Relaxed structures: I4/mcm SrS2(100) on P63/mmc SrCuAs(0001)

2 cells of SrS2(100) on 6 of SrCuAs(0001), with [001] along [01-10]; the film is strained by +4.3% and −3.8% in the plane and −1.0% along its normal. The learned potential PET-MAD placed the film on the substrate, for up to three pairs of terminations. DFT then relaxed up to 6 Å on each side of the interface, with the rest of the substrate held and the rest of the film rigid, and the same atoms of each slab alone.

The interface (36 As, 36 Cu, 48 S and 60 Sr atoms), relaxed in r2SCAN+rVV10:
180
Lattice="-6.363 -3.6737 0 6.363 -11.021 0 0 0 57.6" pbc="T T F"
Sr 0.06 -14.657 7.106
Sr -2.061 -10.983 7.106
Sr -4.182 -7.31 7.106
As 4.216 -9.81 8.784
Cu 2.063 -8.606 8.798
As 2.095 -6.137 8.784
Cu -0.058 -4.932 8.798
As -0.026 -2.463 8.784
Cu -2.179 -1.258 8.798
Cu 0.055 -12.213 8.936
As 0.007 -9.791 8.922
Cu -2.066 -8.54 8.936
As -2.114 -6.118 8.922
Cu -4.187 -4.866 8.936
As -4.235 -2.444 8.922
Sr 2.132 -11.014 10.966
Sr 4.231 -7.353 11.002
Sr 0.011 -7.341 10.966
Sr -2.11 -3.667 10.966
Sr 2.111 -3.68 11.002
Sr -0.011 -0.006 11.002
As 0 -12.245 13.097
Cu 0 -9.796 13.097
Cu 4.242 -9.796 13.097
As -2.121 -8.572 13.097
As 2.121 -8.572 13.097
Cu -2.121 -6.123 13.097
Cu 2.121 -6.123 13.097
As -4.242 -4.898 13.097
As 0 -4.898 13.097
Cu -4.242 -2.449 13.097
Cu 0 -2.449 13.097
As -2.121 -1.225 13.097
Sr 2.121 -11.021 15.225
Sr 0 -7.347 15.225
Sr 4.242 -7.347 15.225
Sr -2.121 -3.674 15.225
Sr 2.121 -3.674 15.225
Sr 0 0 15.225
Cu 0 -12.245 17.353
As 0 -9.796 17.353
As 4.242 -9.796 17.353
Cu -2.121 -8.572 17.353
Cu 2.121 -8.572 17.353
As -2.121 -6.123 17.353
As 2.121 -6.123 17.353
Cu -4.242 -4.898 17.353
Cu 0 -4.898 17.353
As -4.242 -2.449 17.353
As 0 -2.449 17.353
Cu -2.121 -1.225 17.353
Sr 2.121 -11.021 19.481
Sr 0 -7.347 19.481
Sr 4.242 -7.347 19.481
Sr -2.121 -3.674 19.481
Sr 2.121 -3.674 19.481
Sr 0 0 19.481
As 0 -12.245 21.609
Cu 0 -9.796 21.609
Cu 4.242 -9.796 21.609
As -2.121 -8.572 21.609
As 2.121 -8.572 21.609
Cu -2.121 -6.123 21.609
Cu 2.121 -6.123 21.609
As -4.242 -4.898 21.609
As 0 -4.898 21.609
Cu -4.242 -2.449 21.609
Cu 0 -2.449 21.609
As -2.121 -1.225 21.609
Sr 2.121 -11.021 23.737
Sr 0 -7.347 23.737
Sr 4.242 -7.347 23.737
Sr -2.121 -3.674 23.737
Sr 2.121 -3.674 23.737
Sr 0 0 23.737
Cu 0 -12.245 25.865
As 0 -9.796 25.865
As 4.242 -9.796 25.865
Cu -2.121 -8.572 25.865
Cu 2.121 -8.572 25.865
As -2.121 -6.123 25.865
As 2.121 -6.123 25.865
Cu -4.242 -4.898 25.865
Cu 0 -4.898 25.865
As -4.242 -2.449 25.865
As 0 -2.449 25.865
Cu -2.121 -1.225 25.865
Sr 2.129 -11.058 28.026
Sr 0.021 -7.352 27.994
Sr 4.215 -7.358 28.034
Sr -2.136 -3.664 27.965
Sr 2.13 -3.691 28.038
Sr -6.351 -3.678 28.052
As -0.052 -4.911 29.95
Cu 0.04 -9.945 30.095
As -2.112 -8.622 30.111
As 2.149 -8.627 30.05
As -4.201 -4.891 30.086
Cu 0.095 -2.391 30.134
As 4.229 -12.217 30.151
Cu -2.1 -6.167 30.183
Cu 2.13 -13.456 30.25
As -0.009 -12.331 30.339
Cu 4.27 -9.832 30.277
Cu 2.077 -6.021 30.401
Sr -1.915 -3.576 32
Sr 0.096 -7.835 32.097
Sr 4.058 -7.411 32.369
S 1.74 -5.766 32.961
S 0.334 -10.375 33.668
S -0.486 -1.637 33.777
S -2.844 -4.988 34.239
Sr 0.001 -13.441 34.595
Sr 3.179 -11.392 34.583
Sr -3.353 -7.739 34.748
S -0.45 -8.945 35.094
S 3.695 -8.608 35.12
Sr -0.074 -5.785 35.147
S -3.607 -3.387 35.36
S 0.241 -2.82 35.394
S 1.236 -11.823 36.826
S 5.154 -11.311 36.956
S 2.109 -5.81 36.982
S -2.078 -6.38 37.092
Sr -1.543 -10.713 37.53
Sr 1.678 -8.828 37.532
Sr -4.805 -5.05 37.669
Sr -1.662 -3.205 37.7
S 1.197 -4.456 38.33
S 1.941 -13.074 38.371
S 4.403 -9.971 38.39
S -1.165 -7.721 38.433
S 0.38 -10.391 39.931
S 2.817 -7.212 39.932
S -2.802 -4.881 39.931
S -0.364 -1.702 39.932
Sr 3.188 -11.554 40.641
Sr 0.007 -6.043 40.641
Sr 0.007 -13.393 40.663
Sr -3.174 -7.882 40.663
S -0.359 -9.048 41.373
S 3.564 -8.552 41.374
S -3.541 -3.537 41.373
S 0.382 -3.042 41.374
S 1.227 -11.805 42.953
S 5.152 -11.31 42.952
S -1.955 -6.294 42.953
S 1.971 -5.799 42.952
Sr -1.584 -10.635 43.663
Sr 1.598 -8.801 43.684
Sr -4.765 -5.125 43.663
Sr -1.584 -3.29 43.684
S 1.973 -13.144 44.395
S 4.413 -9.966 44.394
S -1.208 -7.634 44.395
S 1.232 -4.455 44.394
S 0.407 -10.417 45.928
S 2.795 -7.185 45.932
S -2.774 -4.907 45.928
S -0.386 -1.674 45.932
Sr 0.009 -13.393 46.73
Sr 3.189 -11.556 46.715
Sr -3.172 -7.883 46.73
Sr 0.007 -6.046 46.715
S -0.346 -9.104 47.397
S 3.552 -8.504 47.396
S -3.527 -3.594 47.397
S 0.371 -2.993 47.396
S 1.258 -11.874 49.088
S 5.126 -11.239 49.083
S -1.923 -6.364 49.088
S 1.944 -5.728 49.083
Sr -1.581 -10.643 49.6
Sr 1.602 -8.803 49.6
Sr -4.763 -5.133 49.6
Sr -1.579 -3.292 49.6
S 2.063 -13.271 50.454
S 4.327 -9.85 50.46
S -1.118 -7.76 50.454
S 1.146 -4.339 50.46

The strained slab of I4/mcm SrS2(100) alone (48 S and 24 Sr atoms), relaxed in r2SCAN+rVV10:
72
Lattice="-6.363 -3.6737 0 6.363 -11.021 0 0 0 30.24" pbc="T T F"
S 0.476 -10.558 6.844
S 2.729 -7.115 6.843
S -2.705 -5.047 6.844
S -0.453 -1.605 6.843
Sr 0.011 -13.428 7.7
Sr 3.193 -11.591 7.701
Sr -3.171 -7.918 7.7
Sr 0.011 -6.081 7.701
S -0.337 -9.147 8.203
S 3.54 -8.524 8.204
S -3.518 -3.636 8.203
S 0.359 -3.014 8.204
S 1.248 -11.898 9.888
S 5.138 -11.285 9.888
S -1.934 -6.387 9.888
S 1.956 -5.775 9.888
Sr -1.58 -10.672 10.549
Sr -4.762 -5.161 10.549
Sr 1.601 -8.836 10.56
Sr -1.58 -3.325 10.56
S 1.999 -13.207 11.358
S 4.386 -9.974 11.356
S -1.182 -7.697 11.358
S 1.205 -4.463 11.356
S 0.383 -10.425 12.886
S 2.82 -7.246 12.888
S -2.799 -4.915 12.886
S -0.361 -1.736 12.888
Sr 0.01 -13.427 13.619
Sr 3.191 -11.588 13.597
Sr -3.172 -7.916 13.619
Sr 0.01 -6.077 13.597
S -0.356 -9.082 14.329
S 3.566 -8.586 14.329
S -3.538 -3.571 14.329
S 0.385 -3.075 14.329
S 1.23 -11.838 15.909
S 5.155 -11.344 15.908
S -1.952 -6.328 15.909
S 1.973 -5.833 15.908
Sr -1.581 -10.669 16.618
Sr 1.601 -8.835 16.64
Sr -4.763 -5.159 16.618
Sr -1.581 -3.324 16.64
S 4.416 -10 17.35
S 1.234 -4.489 17.35
S 1.976 -13.178 17.351
S -1.206 -7.668 17.351
S 0.41 -10.451 18.883
S 2.798 -7.219 18.887
S -2.771 -4.941 18.883
S -0.384 -1.708 18.887
Sr 0.012 -13.427 19.686
Sr 3.192 -11.59 19.671
Sr -3.17 -7.916 19.686
Sr 0.01 -6.08 19.671
S -0.343 -9.138 20.352
S 3.555 -8.538 20.351
S -3.525 -3.627 20.352
S 0.373 -3.027 20.351
S 1.261 -11.908 22.043
S 5.128 -11.272 22.039
S -1.921 -6.398 22.043
S 1.947 -5.762 22.039
Sr -1.579 -10.677 22.556
Sr 1.605 -8.836 22.556
Sr -4.76 -5.166 22.556
Sr -1.577 -3.326 22.556
S 2.066 -13.304 23.41
S 4.33 -9.883 23.416
S -1.115 -7.794 23.41
S 1.149 -4.373 23.416
